Relaxed structures from a DFT study of NHCHCHNH adsorbed on Al/Ni-terminated NiAl(110)

They can include metastable forms and reference structures, such as a clean host or a free molecule. Learned potentials proposed many of the starting structures, and made any amorphous part.

A slab (Al32C2H4N2Ni32), relaxed in rev-vdW-DF2 with the first 32 atoms held:
72
Lattice="9.9787 0 0 -3.3262 9.408 0 0 0 22.5" pbc="T T F"
Ni 0 0 6
Al 2.495 0 6
Ni 4.989 0 6
Al 7.484 0 6
Al -0.832 2.352 6
Ni 1.663 2.352 6
Al 4.158 2.352 6
Ni 6.652 2.352 6
Ni -1.663 4.704 6
Al 0.832 4.704 6
Ni 3.326 4.704 6
Al 5.821 4.704 6
Al -2.495 7.056 6
Ni 0 7.056 6
Al 2.495 7.056 6
Ni 4.989 7.056 6
Al 0.832 1.176 8.037
Ni 3.326 1.176 8.037
Al 5.821 1.176 8.037
Ni 8.316 1.176 8.037
Ni 0 3.528 8.037
Al 2.495 3.528 8.037
Ni 4.989 3.528 8.037
Al 7.484 3.528 8.037
Al -0.832 5.88 8.037
Ni 1.663 5.88 8.037
Al 4.158 5.88 8.037
Ni 6.653 5.88 8.037
Ni -1.663 8.232 8.037
Al 0.832 8.232 8.037
Ni 3.326 8.232 8.037
Al 5.821 8.232 8.037
Al 4.143 2.301 9.995
Al -0.816 2.402 9.995
Ni 1.664 2.352 10.015
Ni 6.653 2.351 9.992
Al 0.828 4.708 10.04
Ni 0.001 7.056 10.03
Al -0.827 9.403 10.04
Ni -0.004 0.024 10.053
Ni 3.332 4.68 10.053
Al 5.82 4.721 10.089
Ni 8.3 4.737 10.058
Al 2.504 7.051 10.088
Ni 4.99 7.055 10.141
Al 7.476 7.06 10.088
Ni 1.68 9.375 10.057
Al 4.16 9.39 10.09
Ni 8.387 1.333 11.875
Ni 4.921 3.369 11.875
Ni 3.331 1.147 11.971
Ni -0.002 3.556 11.971
Ni 1.616 5.83 11.985
Ni -1.613 8.281 11.984
Al 5.842 1.172 12.115
Al 7.466 3.53 12.114
Ni 6.67 5.896 12.088
Ni 3.312 8.214 12.089
Al 0.857 1.209 12.164
Al 2.472 3.494 12.164
Al 4.081 5.82 12.172
Al -0.845 5.902 12.18
Al 0.848 8.209 12.18
Al 5.901 8.291 12.171
N 5.253 5.665 13.715
N 4.735 8.443 13.717
H 7.916 0.025 13.94
H 5.396 4.675 13.937
C 5.144 6.396 14.902
C 4.851 7.712 14.903
H 5.282 5.86 15.842
H 4.718 8.249 15.844

A slab (Al32C2H4N2Ni32), relaxed in rev-vdW-DF2 with the first 32 atoms held:
72
Lattice="9.9787 0 0 -3.3262 9.408 0 0 0 22.5" pbc="T T F"
Ni 0 0 6
Al 2.495 0 6
Ni 4.989 0 6
Al 7.484 0 6
Al -0.832 2.352 6
Ni 1.663 2.352 6
Al 4.158 2.352 6
Ni 6.652 2.352 6
Ni -1.663 4.704 6
Al 0.832 4.704 6
Ni 3.326 4.704 6
Al 5.821 4.704 6
Al -2.495 7.056 6
Ni 0 7.056 6
Al 2.495 7.056 6
Ni 4.989 7.056 6
Al 0.832 1.176 8.037
Ni 3.326 1.176 8.037
Al 5.821 1.176 8.037
Ni 8.316 1.176 8.037
Ni 0 3.528 8.037
Al 2.495 3.528 8.037
Ni 4.989 3.528 8.037
Al 7.484 3.528 8.037
Al -0.832 5.88 8.037
Ni 1.663 5.88 8.037
Al 4.158 5.88 8.037
Ni 6.653 5.88 8.037
Ni -1.663 8.232 8.037
Al 0.832 8.232 8.037
Ni 3.326 8.232 8.037
Al 5.821 8.232 8.037
Ni -0.006 0.03 10.017
Al 7.467 0.027 10.034
Ni 1.669 2.33 10.003
Al 4.159 2.329 10.043
Al 9.14 2.361 10.014
Al 0.829 4.705 10.034
Ni 3.35 4.669 10.05
Ni -0.01 7.048 10.038
Al 2.492 7.051 10.025
Al -0.833 9.405 10.028
Ni 1.649 9.378 10.012
Ni 6.664 2.411 10.088
Al 5.837 4.732 10.133
Al 7.477 7.046 10.081
Ni 5.002 7.081 10.062
Ni 8.279 4.686 10.192
Ni 0.072 3.448 11.887
Ni -1.66 8.302 11.949
Ni 3.295 1.128 11.97
Ni 8.293 1.264 11.956
Ni 4.854 3.484 12.003
Ni 1.664 5.894 11.952
Ni 3.289 8.244 11.954
Al 5.795 1.136 12.066
Al 4.073 5.927 12.077
Al 5.757 8.412 12.127
Al 0.827 1.187 12.182
Al 2.464 3.518 12.151
Al -0.772 5.916 12.174
Ni 6.489 6.191 12.151
Al 0.818 8.233 12.182
Al 7.662 3.537 12.506
N 6.04 3.766 13.575
N -1.57 5.082 13.724
C 5.988 5.151 13.943
C 7.217 5.845 14.01
H 5.815 3.145 14.36
H 5.12 5.504 14.513
H -1.01 4.839 14.551
H 7.307 6.774 14.58

A slab (Al32C2H4N2Ni32), relaxed in rev-vdW-DF2 with the first 32 atoms held:
72
Lattice="9.9787 0 0 -3.3262 9.408 0 0 0 22.5" pbc="T T F"
Ni 0 0 6
Al 2.495 0 6
Ni 4.989 0 6
Al 7.484 0 6
Al -0.832 2.352 6
Ni 1.663 2.352 6
Al 4.158 2.352 6
Ni 6.652 2.352 6
Ni -1.663 4.704 6
Al 0.832 4.704 6
Ni 3.326 4.704 6
Al 5.821 4.704 6
Al -2.495 7.056 6
Ni 0 7.056 6
Al 2.495 7.056 6
Ni 4.989 7.056 6
Al 0.832 1.176 8.037
Ni 3.326 1.176 8.037
Al 5.821 1.176 8.037
Ni 8.316 1.176 8.037
Ni 0 3.528 8.037
Al 2.495 3.528 8.037
Ni 4.989 3.528 8.037
Al 7.484 3.528 8.037
Al -0.832 5.88 8.037
Ni 1.663 5.88 8.037
Al 4.158 5.88 8.037
Ni 6.653 5.88 8.037
Ni -1.663 8.232 8.037
Al 0.832 8.232 8.037
Ni 3.326 8.232 8.037
Al 5.821 8.232 8.037
Ni 5.004 0.016 9.997
Al 7.499 0.001 10.048
Al 4.15 2.342 10.03
Ni 6.649 2.342 10.008
Al -0.826 2.354 10.016
Ni 1.658 2.357 10.019
Al 0.834 4.697 10.04
Ni 3.307 4.685 10.006
Al 5.806 4.688 10.04
Al 2.512 7.059 10.012
Ni -1.67 4.734 10.1
Ni -0.002 7.045 10.062
Al 7.485 7.041 10.15
Ni -3.303 9.381 10.099
Al -0.826 9.406 10.073
Ni 5.039 7.07 10.154
Ni 8.33 1.234 11.938
Ni 1.691 5.906 11.931
Ni 3.327 8.221 11.936
Ni 3.368 1.212 11.983
Ni -0.013 3.501 11.956
Ni 4.937 3.452 11.962
Al 7.467 3.486 12.114
Ni 6.502 5.706 12.076
Al 4.093 5.83 12.094
Ni -1.635 8.308 12.069
Al 0.899 8.282 12.079
Al 0.866 1.213 12.155
Al 5.85 1.163 12.165
Al 2.469 3.534 12.165
Al -0.716 5.844 12.166
Al 5.812 8.352 12.285
N -1.5 6.896 13.557
C 7.326 6.113 13.967
N 5.732 7.955 14.165
C 6.116 6.688 14.407
H -0.953 7.224 14.363
H 7.575 5.182 14.496
H 4.857 8.212 14.626
H 5.474 6.036 15.017

A slab (Al32C2H4N2Ni32), relaxed in rev-vdW-DF2 with the first 32 atoms held:
72
Lattice="9.9787 0 0 -3.3262 9.408 0 0 0 22.5" pbc="T T F"
Ni 0 0 6
Al 2.495 0 6
Ni 4.989 0 6
Al 7.484 0 6
Al -0.832 2.352 6
Ni 1.663 2.352 6
Al 4.158 2.352 6
Ni 6.652 2.352 6
Ni -1.663 4.704 6
Al 0.832 4.704 6
Ni 3.326 4.704 6
Al 5.821 4.704 6
Al -2.495 7.056 6
Ni 0 7.056 6
Al 2.495 7.056 6
Ni 4.989 7.056 6
Al 0.832 1.176 8.037
Ni 3.326 1.176 8.037
Al 5.821 1.176 8.037
Ni 8.316 1.176 8.037
Ni 0 3.528 8.037
Al 2.495 3.528 8.037
Ni 4.989 3.528 8.037
Al 7.484 3.528 8.037
Al -0.832 5.88 8.037
Ni 1.663 5.88 8.037
Al 4.158 5.88 8.037
Ni 6.653 5.88 8.037
Ni -1.663 8.232 8.037
Al 0.832 8.232 8.037
Ni 3.326 8.232 8.037
Al 5.821 8.232 8.037
Ni 4.973 0.023 10.036
Al 7.463 0.028 10.023
Ni 6.623 2.372 10.033
Al 9.114 2.362 10.023
Al 0.838 4.689 10.018
Ni 3.328 4.703 10.009
Ni 8.289 4.712 10.036
Ni 0.003 7.054 10.037
Al 2.511 7.055 10.018
Ni 1.628 2.309 10.072
Al 4.132 2.348 10.086
Al 5.816 4.729 10.086
Al -2.491 7.069 10.087
Ni 5.018 7.103 10.072
Ni -3.313 9.399 10.143
Al -0.842 9.4 10.086
Ni 8.24 1.229 11.947
Ni -0.009 3.509 11.937
Ni 1.689 5.861 11.938
Ni 3.342 8.247 11.936
Ni 4.967 3.543 12.001
Ni 3.303 1.174 12.069
Al 2.491 3.56 12.1
Al -0.748 5.736 12.093
Al 4.127 5.873 12.1
Ni 6.647 5.902 12.069
Ni -1.314 7.986 12.082
Al 0.996 8.201 12.093
Al 0.697 1.249 12.184
Al 5.791 1.196 12.183
Al 7.455 3.549 12.183
Al 5.708 8.335 12.183
N 1.799 0.742 13.638
N 6.553 7.464 13.638
C -2.062 7.646 13.978
C -1.244 8.803 13.979
H 2.001 1.387 14.409
H 6.012 7.06 14.409
H -1.618 6.817 14.548
H -0.314 8.662 14.549

A slab (Al32C2H4N2Ni32), relaxed in rev-vdW-DF2 with the first 32 atoms held:
72
Lattice="9.9787 0 0 -3.3262 9.408 0 0 0 22.5" pbc="T T F"
Ni 0 0 6
Al 2.495 0 6
Ni 4.989 0 6
Al 7.484 0 6
Al -0.832 2.352 6
Ni 1.663 2.352 6
Al 4.158 2.352 6
Ni 6.652 2.352 6
Ni -1.663 4.704 6
Al 0.832 4.704 6
Ni 3.326 4.704 6
Al 5.821 4.704 6
Al -2.495 7.056 6
Ni 0 7.056 6
Al 2.495 7.056 6
Ni 4.989 7.056 6
Al 0.832 1.176 8.037
Ni 3.326 1.176 8.037
Al 5.821 1.176 8.037
Ni 8.316 1.176 8.037
Ni 0 3.528 8.037
Al 2.495 3.528 8.037
Ni 4.989 3.528 8.037
Al 7.484 3.528 8.037
Al -0.832 5.88 8.037
Ni 1.663 5.88 8.037
Al 4.158 5.88 8.037
Ni 6.653 5.88 8.037
Ni -1.663 8.232 8.037
Al 0.832 8.232 8.037
Ni 3.326 8.232 8.037
Al 5.821 8.232 8.037
Al 7.471 0.006 10.04
Al 9.138 2.341 10.024
Ni 6.644 2.362 10.019
Al 0.843 4.705 10.021
Ni 3.334 4.735 10.009
Al 5.813 4.699 10.021
Ni 8.317 4.676 10.007
Ni -0.007 7.053 10.038
Al 2.501 7.07 10.026
Ni 4.957 0.034 10.051
Ni 1.649 2.326 10.066
Al 4.149 2.368 10.066
Al -2.492 7.051 10.081
Ni 5.009 7.081 10.071
Al -0.851 9.398 10.119
Ni -3.315 9.38 10.194
Ni 8.265 1.205 11.938
Ni 0.013 3.523 11.924
Ni 6.615 5.78 11.933
Ni 1.68 5.896 11.947
Ni 5.006 3.576 11.982
Ni 3.312 8.241 11.961
Ni 3.378 1.254 12.054
Al 2.511 3.602 12.084
Al -0.798 5.747 12.114
Ni -1.512 7.959 12.117
Al 0.89 8.21 12.084
Al 5.817 1.196 12.176
Al 0.741 1.263 12.187
Al 7.488 3.51 12.178
Al 4.148 5.896 12.155
Al 5.754 8.271 12.286
N 1.987 0.864 13.564
C -1.16 8.898 13.935
N 6.419 8.199 14.076
C -2.203 7.984 14.208
H 2.096 1.498 14.364
H -0.216 8.666 14.448
H 5.888 7.564 14.68
H -1.879 7.086 14.753
